Relaxed structures: C3BrN

In C3BrN, every Br atom was replaced by F or I. Each began in the structure of C3BrN, and the atoms and the lattice relaxed within its symmetry.

C3BrN (P21/m), relaxed in rVV10 (Quantum ESPRESSO) (doubtful: it relaxed to a cell whose proportions differ from the given one's by over 8%):
{"group": "P2_1/m", "cell": {"a": 5.028, "b": 6.032, "c": 6.021, "beta": 97.08}, "sites": [["Br", "2e", 0.2556, 0.75, 0.5198], ["C", "2e", 0.0413, 0.75, 0.7365], ["C", "2e", 0.1089, 0.25, 0.1179], ["C", "2e", 0.2787, 0.25, 0.9599], ["N", "2e", 0.4265, 0.25, 0.823]]}

C3BrN (P21/m), relaxed in BEEF-vdW (VASP):
{"group": "P2_1/m", "cell": {"a": 5.315, "b": 6.652, "c": 6.273, "beta": 93.62}, "sites": [["Br", "2e", 0.2481, 0.75, 0.525], ["C", "2e", 0.0382, 0.75, 0.7347], ["C", "2e", 0.1085, 0.25, 0.1234], ["C", "2e", 0.2733, 0.25, 0.9672], ["N", "2e", 0.4159, 0.25, 0.8321]]}

C3BrN (P21/m), relaxed in r2SCAN+D4+SOC (our DFT code):
{"group": "P2_1/m", "cell": {"a": 5.082, "b": 6.135, "c": 6.072, "beta": 96.18}, "sites": [["Br", "2e", 0.2525, 0.75, 0.5253], ["C", "2e", 0.0413, 0.75, 0.7375], ["C", "2e", 0.107, 0.25, 0.1187], ["C", "2e", 0.2751, 0.25, 0.961], ["N", "2e", 0.4199, 0.25, 0.8252]]}

C3BrN (P21/m), relaxed in LDA (CP2K) (doubtful: it relaxed to a cell whose proportions differ from the given one's by over 8%):
{"group": "P2_1/m", "cell": {"a": 4.934, "b": 5.847, "c": 5.927, "beta": 97.36}, "sites": [["Br", "2e", 0.2563, 0.25, 0.5181], ["C", "2e", 0.0426, 0.25, 0.7351], ["C", "2e", 0.1086, 0.75, 0.1174], ["C", "2e", 0.2789, 0.75, 0.9582], ["N", "2e", 0.4277, 0.75, 0.8194]]}

C3FN (P21/m), relaxed in HSE06+D3 (VASP):
{"group": "P2_1/m", "cell": {"a": 4.386, "b": 5.961, "c": 6.277, "beta": 95.27}, "sites": [["C", "2e", 0.0186, 0.75, 0.2883], ["C", "2e", 0.1522, 0.75, 0.1305], ["C", "2e", 0.2972, 0.75, 0.948], ["F", "2e", 0.1267, 0.25, 0.5475], ["N", "2e", 0.4199, 0.75, 0.7921]]}

C3FN (P21/m), relaxed in rVV10 (Quantum ESPRESSO):
{"group": "P2_1/m", "cell": {"a": 4.394, "b": 5.618, "c": 5.994, "beta": 98.35}, "sites": [["C", "2e", 0.0068, 0.75, 0.2908], ["C", "2e", 0.1505, 0.75, 0.1328], ["C", "2e", 0.2967, 0.75, 0.9481], ["F", "2e", 0.1505, 0.25, 0.5461], ["N", "2e", 0.4203, 0.75, 0.7869]]}

C3FN (P21/m), relaxed in r2SCAN+D3(BJ) (our DFT code):
{"group": "P2_1/m", "cell": {"a": 4.392, "b": 5.677, "c": 6.066, "beta": 97.54}, "sites": [["C", "2e", 0.0061, 0.75, 0.2871], ["C", "2e", 0.1471, 0.75, 0.1303], ["C", "2e", 0.2921, 0.75, 0.9467], ["F", "2e", 0.1448, 0.25, 0.5515], ["N", "2e", 0.4142, 0.75, 0.788]]}

C3FN (P21/m), relaxed in r2SCAN+D4+SOC (our DFT code):
{"group": "P2_1/m", "cell": {"a": 4.401, "b": 5.693, "c": 6.083, "beta": 97.35}, "sites": [["C", "2e", 0.0067, 0.75, 0.287], ["C", "2e", 0.1464, 0.75, 0.1298], ["C", "2e", 0.2915, 0.75, 0.9465], ["F", "2e", 0.1433, 0.25, 0.5514], ["N", "2e", 0.4135, 0.75, 0.788]]}

C3IN (P21/m), relaxed in rVV10 (Quantum ESPRESSO):
{"group": "P2_1/m", "cell": {"a": 5.344, "b": 6.39, "c": 6.015, "beta": 96.98}, "sites": [["C", "2e", 0.0359, 0.75, 0.753], ["C", "2e", 0.111, 0.25, 0.1046], ["C", "2e", 0.2803, 0.25, 0.9548], ["I", "2e", 0.2633, 0.75, 0.5121], ["N", "2e", 0.4287, 0.25, 0.8255]]}

C3IN (P21/m), relaxed in PBEsol+D3(BJ) (our DFT code) (doubtful: it relaxed to a cell whose proportions differ from the given one's by over 8%):
{"group": "P2_1/m", "cell": {"a": 5.265, "b": 6.293, "c": 5.967, "beta": 96.7}, "sites": [["C", "2e", 0.0368, 0.75, 0.7495], ["C", "2e", 0.1108, 0.25, 0.1057], ["C", "2e", 0.2802, 0.25, 0.9529], ["I", "2e", 0.2651, 0.75, 0.5095], ["N", "2e", 0.4282, 0.25, 0.8209]]}

C3IN (P21/m), relaxed in BEEF-vdW (VASP):
{"group": "P2_1/m", "cell": {"a": 5.766, "b": 7.106, "c": 6.153, "beta": 92.89}, "sites": [["C", "2e", 0.0323, 0.75, 0.749], ["C", "2e", 0.1114, 0.25, 0.1112], ["C", "2e", 0.274, 0.25, 0.9601], ["I", "2e", 0.2585, 0.75, 0.5157], ["N", "2e", 0.4155, 0.25, 0.8298]]}

C3IN (P21/m), relaxed in r2SCAN+D4+SOC (our DFT code):
{"group": "P2_1/m", "cell": {"a": 5.427, "b": 6.541, "c": 6.059, "beta": 95.8}, "sites": [["C", "2e", 0.0359, 0.75, 0.7527], ["C", "2e", 0.109, 0.25, 0.1063], ["C", "2e", 0.2755, 0.25, 0.9554], ["I", "2e", 0.2618, 0.75, 0.5167], ["N", "2e", 0.4199, 0.25, 0.8261]]}

C3IN (P21/m), held on the lattice of C3BrN, relaxed in HSE06+D3 (VASP):
{"group": "P2_1/m", "cell": {"a": 5.265, "b": 6.485, "c": 6.013, "beta": 94.96}, "sites": [["C", "2e", 0.0304, 0.75, 0.7539], ["C", "2e", 0.1179, 0.25, 0.1029], ["C", "2e", 0.2935, 0.25, 0.9524], ["I", "2e", 0.2567, 0.75, 0.5104], ["N", "2e", 0.4467, 0.25, 0.8252]]}

C3IN (P21/m), held on the lattice of C3BrN, relaxed in rVV10 (Quantum ESPRESSO):
{"group": "P2_1/m", "cell": {"a": 5.025, "b": 6.032, "c": 6.022, "beta": 97.07}, "sites": [["C", "2e", 0.0364, 0.75, 0.7599], ["C", "2e", 0.1171, 0.25, 0.0965], ["C", "2e", 0.2995, 0.25, 0.9512], ["I", "2e", 0.2592, 0.75, 0.5081], ["N", "2e", 0.4632, 0.25, 0.8278]]}

C3IN (P21/m), held on the lattice of C3BrN, relaxed in r2SCAN+D3(BJ) (our DFT code):
{"group": "P2_1/m", "cell": {"a": 5.061, "b": 6.104, "c": 6.065, "beta": 96.36}, "sites": [["C", "2e", 0.0354, 0.75, 0.7583], ["C", "2e", 0.1157, 0.25, 0.0991], ["C", "2e", 0.2953, 0.25, 0.9524], ["I", "2e", 0.2583, 0.75, 0.5126], ["N", "2e", 0.454, 0.25, 0.828]]}

C3IN (P21/m), held on the lattice of C3BrN, relaxed in PBEsol+D3(BJ) (our DFT code) (doubtful: it relaxed to a cell whose proportions differ from the given one's by over 8%):
{"group": "P2_1/m", "cell": {"a": 4.947, "b": 5.96, "c": 6.08, "beta": 95.54}, "sites": [["C", "2e", 0.0349, 0.25, 0.7559], ["C", "2e", 0.1189, 0.75, 0.0977], ["C", "2e", 0.3014, 0.75, 0.9489], ["I", "2e", 0.259, 0.25, 0.5052], ["N", "2e", 0.4648, 0.75, 0.8223]]}

C3IN (P21/m), held on the lattice of C3BrN, relaxed in r2SCAN+D4+SOC (our DFT code):
{"group": "P2_1/m", "cell": {"a": 5.099, "b": 6.153, "c": 6.041, "beta": 96.37}, "sites": [["C", "2e", 0.0345, 0.75, 0.7579], ["C", "2e", 0.1162, 0.25, 0.0994], ["C", "2e", 0.2945, 0.25, 0.9519], ["I", "2e", 0.2585, 0.75, 0.5121], ["N", "2e", 0.4516, 0.25, 0.8267]]}
